Relaxed structures from a DFT study of N on P's site at the intrinsic stacking fault on (111) in GaP (F-43m)

They can include metastable forms, forms that only their symmetry keeps from distorting, and reference structures, such as a clean host or a free molecule. Many lattices were held, and may come from another functional. Learned potentials proposed many of the starting structures, and made any amorphous part.

A periodic cell with the fault and a point defect at one site (96 Ga, 1 N and 95 P atoms), relaxed in r2SCAN:
192
Lattice="11.5961 -6.695 0 0 13.3901 0 0 0 25.2799" pbc="T T T"
Ga 0 0.001 0.291
P 9.703 -3.421 2.349
P 5.789 -3.341 2.349
N 0 0.002 2.35
P 3.782 0.005 2.35
P 1.894 3.274 2.35
P 5.809 3.354 2.349
P 9.709 3.419 2.349
P 0.001 6.683 2.349
P 7.815 6.699 2.349
P 1.888 10.114 2.35
P 7.731 0.001 2.357
P 3.866 6.696 2.357
Ga 1.685 -0.972 3.034
Ga 0.001 1.946 3.035
Ga 9.912 5.723 3.035
Ga 7.729 -4.461 3.126
Ga 9.676 -1.16 3.133
Ga 5.753 -1.103 3.133
Ga 3.869 2.234 3.127
Ga 7.764 2.266 3.133
Ga 1.921 5.535 3.133
Ga 5.844 5.592 3.133
Ga 0 8.924 3.126
Ga 3.833 8.961 3.133
P 1.887 -1.089 5.428
P 0.001 2.178 5.429
P 9.711 5.606 5.429
P 7.734 -4.464 5.497
P 5.791 -1.109 5.495
P 9.663 -1.126 5.496
P 3.864 2.23 5.497
P 7.741 2.235 5.496
P 1.935 5.569 5.495
P 5.807 5.586 5.496
P 0.001 8.93 5.497
P 3.857 8.931 5.495
Ga 3.834 -2.213 6.238
Ga 0.001 4.427 6.239
Ga 7.763 4.482 6.238
Ga 9.672 -5.583 6.287
Ga 7.725 -2.235 6.284
Ga 1.926 1.112 6.286
Ga 5.8 1.123 6.284
Ga 9.671 1.111 6.284
Ga 3.873 4.46 6.284
Ga 1.928 7.807 6.284
Ga 5.798 7.819 6.284
Ga 0.001 11.167 6.286
P 3.849 -2.222 8.621
P 0.001 4.444 8.621
P 7.749 4.473 8.621
P 9.665 -5.58 8.652
P 7.728 -2.231 8.651
P 1.932 1.115 8.652
P 5.801 1.119 8.651
P 9.666 1.112 8.651
P 3.87 4.464 8.651
P 1.932 7.807 8.651
P 5.796 7.814 8.651
P 0.001 11.16 8.652
Ga 5.785 -3.34 9.433
Ga 9.664 -3.348 9.443
Ga 3.865 0.001 9.443
Ga 7.732 0 9.447
Ga 1.934 3.347 9.443
Ga 9.666 3.348 9.443
Ga 5.812 3.355 9.433
Ga 0.001 6.68 9.433
Ga 3.866 6.695 9.447
Ga 7.732 6.696 9.443
Ga 1.932 10.043 9.443
Ga 0.001 0 9.451
P 5.793 -3.344 11.817
P 9.664 -3.347 11.825
P 0 0 11.83
P 3.866 -0.001 11.825
P 7.731 0 11.827
P 1.932 3.349 11.825
P 9.663 3.348 11.825
P 5.803 3.351 11.817
P 0 6.69 11.817
P 3.866 6.695 11.827
P 7.731 6.694 11.825
P 1.934 10.043 11.825
Ga 9.662 -5.578 12.625
Ga 3.865 -2.231 12.629
Ga 7.729 -2.233 12.621
Ga 1.934 1.117 12.624
Ga 5.798 1.119 12.621
Ga 9.666 1.115 12.621
Ga 0 4.463 12.629
Ga 3.868 4.462 12.621
Ga 7.731 4.464 12.629
Ga 1.931 7.81 12.621
Ga 5.798 7.814 12.621
Ga 0 11.157 12.624
P 9.663 -5.577 15.005
P 3.867 -2.231 15.01
P 7.731 -2.231 15.003
P 1.933 1.118 15.005
P 5.797 1.118 15.003
P 9.664 1.118 15.003
P 0 4.467 15.01
P 3.865 4.464 15.003
P 7.728 4.464 15.01
P 1.931 7.813 15.003
P 5.799 7.813 15.003
P 0 11.16 15.005
Ga 5.802 -3.348 15.804
Ga 9.663 -3.346 15.801
Ga 0 0.002 15.798
Ga 3.865 0.002 15.801
Ga 7.731 0.002 15.795
Ga 1.933 3.349 15.801
Ga 5.794 3.347 15.804
Ga 9.664 3.349 15.801
Ga 0 6.701 15.804
Ga 3.865 6.697 15.795
Ga 7.731 6.698 15.801
Ga 1.932 10.044 15.801
P 11.595 -6.693 18.167
P 5.805 -3.35 18.175
P 9.664 -3.346 18.171
P 3.863 0.001 18.171
P 7.73 0.002 18.164
P 1.93 3.349 18.171
P 5.788 3.345 18.175
P 9.662 3.351 18.171
P -0.001 6.707 18.175
P 3.864 6.697 18.164
P 7.731 6.696 18.171
P 1.932 10.046 18.171
Ga 7.74 -4.467 18.977
Ga 1.929 -1.112 18.964
Ga 5.798 -1.115 18.957
Ga 9.663 -1.112 18.957
Ga -0.001 2.231 18.964
Ga 3.854 2.228 18.977
Ga 7.728 2.233 18.957
Ga 1.931 5.583 18.957
Ga 5.796 5.58 18.957
Ga 9.665 5.583 18.963
Ga -0.001 8.941 18.977
Ga 3.866 8.928 18.957
P 1.93 -1.113 21.336
P 5.799 -1.117 21.325
P 9.664 -1.111 21.325
P -0.001 2.232 21.336
P 7.726 2.233 21.325
P 1.93 5.584 21.325
P 5.795 5.578 21.325
P 9.664 5.582 21.336
P 3.868 8.928 21.325
P 7.751 -4.473 21.354
P 3.843 2.222 21.354
P -0.001 8.953 21.354
Ga 3.866 -2.23 22.117
Ga 7.734 -2.231 22.117
Ga 5.794 1.115 22.117
Ga 9.662 1.122 22.117
Ga -0.001 4.467 22.117
Ga 3.861 4.464 22.117
Ga 7.728 4.464 22.117
Ga 1.932 7.817 22.117
Ga 5.8 7.81 22.117
Ga 9.691 -5.594 22.163
Ga 1.904 1.101 22.163
Ga -0.001 11.193 22.163
P 3.859 -2.227 24.482
P 7.731 -2.231 24.483
P 5.797 1.117 24.483
P 9.663 1.117 24.483
P -0.001 4.458 24.482
P 3.865 4.465 24.483
P 7.736 4.468 24.482
P 1.933 7.813 24.483
P 5.798 7.812 24.483
P 9.707 -5.603 24.553
P 1.889 1.092 24.553
P 0 11.21 24.553
Ga 9.658 -3.354 25.271
Ga 5.792 -3.343 25.263
Ga 3.861 0.01 25.271
Ga 7.73 0.001 25.273
Ga 1.938 3.341 25.271
Ga 9.673 3.348 25.271
Ga 5.803 3.352 25.263
Ga 0 6.69 25.263
Ga 3.865 6.697 25.273
Ga 7.735 6.705 25.27
Ga 1.923 10.043 25.271

A periodic cell with the fault and a point defect at one site (96 Ga, 1 N and 95 P atoms), relaxed in r2SCAN:
192
Lattice="11.5961 -6.695 0 0 13.3901 0 0 0 25.2799" pbc="T T T"
P 9.664 -3.35 2.341
P 0.045 0.026 2.274
P 3.817 0.026 2.274
P 7.721 0.006 2.339
P 11.593 -0.011 2.339
P 1.931 3.293 2.274
P 5.794 3.345 2.341
P 9.672 3.35 2.339
P 3.866 6.684 2.339
P 7.737 6.701 2.339
P 1.931 10.045 2.341
P 5.786 10.045 2.339
Ga 7.728 -4.456 3.128
Ga 1.931 -1.107 3.132
Ga 5.765 -1.098 3.082
Ga 9.655 -1.12 3.128
Ga 0.007 2.227 3.132
Ga 3.856 2.226 3.132
Ga 7.73 2.239 3.128
Ga 1.931 5.542 3.082
Ga 5.804 5.575 3.128
Ga 9.694 5.597 3.082
Ga 0.005 8.921 3.128
Ga 3.857 8.921 3.128
P 7.727 -4.46 5.496
P 1.932 -1.114 5.498
P 5.78 -1.106 5.465
P 9.659 -1.114 5.496
P 0 2.231 5.498
P 3.864 2.232 5.498
P 7.733 2.235 5.496
P 1.932 5.561 5.465
P 5.801 5.581 5.496
P 9.679 5.589 5.465
P 0 8.923 5.497
P 3.864 8.923 5.496
Ga 9.663 -5.578 6.283
Ga 3.864 -2.231 6.283
Ga 7.717 -2.223 6.272
Ga 1.932 1.117 6.291
Ga 5.797 1.117 6.283
Ga 9.663 1.116 6.289
Ga -0.001 4.463 6.283
Ga 3.865 4.464 6.283
Ga 7.744 4.472 6.272
Ga 1.932 7.796 6.272
Ga 5.797 7.811 6.289
Ga 0 11.158 6.283
P 7.725 -2.227 8.645
P 7.737 4.468 8.645
P 1.933 7.806 8.646
P 9.663 -5.578 8.652
P 3.867 -2.23 8.652
P 1.933 1.117 8.658
P 5.799 1.117 8.652
P 9.664 1.117 8.658
P 0.001 4.466 8.652
P 3.865 4.466 8.652
P 5.798 7.812 8.658
P -0.001 11.16 8.652
Ga 9.661 -3.344 9.443
Ga 5.802 3.351 9.444
Ga 1.933 10.041 9.443
Ga 5.799 -3.345 9.454
Ga 0 0.001 9.453
Ga 3.866 0.001 9.452
Ga 7.73 0.001 9.453
Ga 1.933 3.35 9.452
Ga 9.664 3.35 9.453
Ga 0.001 6.696 9.454
Ga 3.865 6.696 9.453
Ga 7.732 6.696 9.453
P 5.8 -3.344 11.835
P 9.665 -3.346 11.827
P 0.001 0.002 11.833
P 3.867 0.002 11.832
P 7.731 0 11.834
P 1.934 3.35 11.832
P 5.799 3.349 11.827
P 9.664 3.351 11.834
P 0.003 6.697 11.835
P 3.865 6.697 11.834
P 7.733 6.695 11.834
P 1.934 10.045 11.827
Ga 9.665 -5.576 12.632
Ga 3.865 -2.23 12.632
Ga 7.736 -2.232 12.636
Ga 1.934 1.118 12.63
Ga 5.799 1.119 12.632
Ga 9.664 1.118 12.629
Ga 0 4.464 12.632
Ga 3.867 4.464 12.632
Ga 7.728 4.463 12.636
Ga 1.934 7.817 12.637
Ga 5.799 7.812 12.629
Ga 0.002 11.16 12.632
P 9.667 -5.578 15.013
P 3.868 -2.228 15.013
P 7.742 -2.235 15.018
P 1.935 1.118 15.01
P 5.799 1.117 15.013
P 9.665 1.118 15.008
P 0.004 4.465 15.013
P 3.866 4.465 15.013
P 7.724 4.46 15.018
P 1.935 7.824 15.019
P 5.8 7.813 15.008
P 0.002 11.162 15.013
Ga 9.677 -3.352 15.822
Ga 5.802 -3.346 15.802
Ga 0.005 0.003 15.808
Ga 3.865 0.004 15.808
Ga 7.734 0 15.802
Ga 1.935 3.347 15.808
Ga 5.79 3.343 15.822
Ga 9.663 3.349 15.802
Ga 0.003 6.699 15.802
Ga 3.867 6.699 15.803
Ga 7.732 6.695 15.802
Ga 1.935 10.057 15.822
P 9.686 -3.359 18.198
P 5.803 -3.347 18.169
P 0.003 0.002 18.179
P 3.865 0.002 18.18
P 7.734 -0.002 18.169
P 1.934 3.347 18.179
P 5.778 3.336 18.198
P 9.662 3.348 18.169
P 0.003 6.699 18.169
P 3.865 6.699 18.169
P 7.731 6.693 18.169
P 1.934 10.068 18.198
Ga 7.735 -4.465 18.96
Ga 1.934 -1.082 19.007
Ga 5.801 -1.116 18.961
Ga 9.668 -1.117 18.96
Ga 0.03 2.216 19.007
Ga 3.838 2.216 19.007
Ga 7.729 2.23 18.96
Ga 1.934 5.581 18.961
Ga 5.796 5.579 18.96
Ga 9.664 5.579 18.961
Ga 0.001 8.931 18.96
Ga 3.867 8.931 18.96
P 7.732 -4.464 21.326
P 5.792 -1.113 21.326
P 9.664 -1.116 21.326
P 7.73 2.231 21.326
P 1.933 5.572 21.326
P 5.798 5.578 21.326
P 9.67 5.582 21.326
P 0 8.927 21.326
P 3.865 8.927 21.327
P 1.933 -1.065 21.398
P 0.044 2.206 21.397
P 3.821 2.206 21.397
Ga 9.668 -5.571 22.115
Ga 7.726 -2.229 22.106
Ga 11.591 -2.24 22.115
Ga 5.794 1.124 22.115
Ga 9.664 1.116 22.116
Ga 3.871 4.455 22.115
Ga 7.736 4.466 22.106
Ga 1.933 7.804 22.107
Ga 5.798 7.811 22.116
Ga 0.01 11.158 22.115
Ga 3.856 11.158 22.115
Ga 1.933 1.116 22.416
P 9.745 -5.577 24.474
P 3.818 -2.161 24.474
P 7.719 -2.228 24.472
N 1.931 1.115 24.475
P 5.713 1.118 24.474
P 9.662 1.114 24.48
P 0.038 4.387 24.474
P 3.825 4.388 24.474
P 7.739 4.467 24.472
P 1.931 7.799 24.473
P 5.796 7.81 24.481
P 0.043 11.229 24.474
Ga 0.246 0.142 25.16
Ga 3.616 0.142 25.161
Ga 1.932 3.061 25.16
Ga 5.764 -3.315 25.257
Ga 9.66 -3.347 25.251
Ga 7.684 0.01 25.257
Ga 5.799 3.348 25.251
Ga 9.695 3.379 25.257
Ga 0.011 6.649 25.257
Ga 3.851 6.649 25.257
Ga 7.774 6.705 25.257
Ga 1.931 10.039 25.251
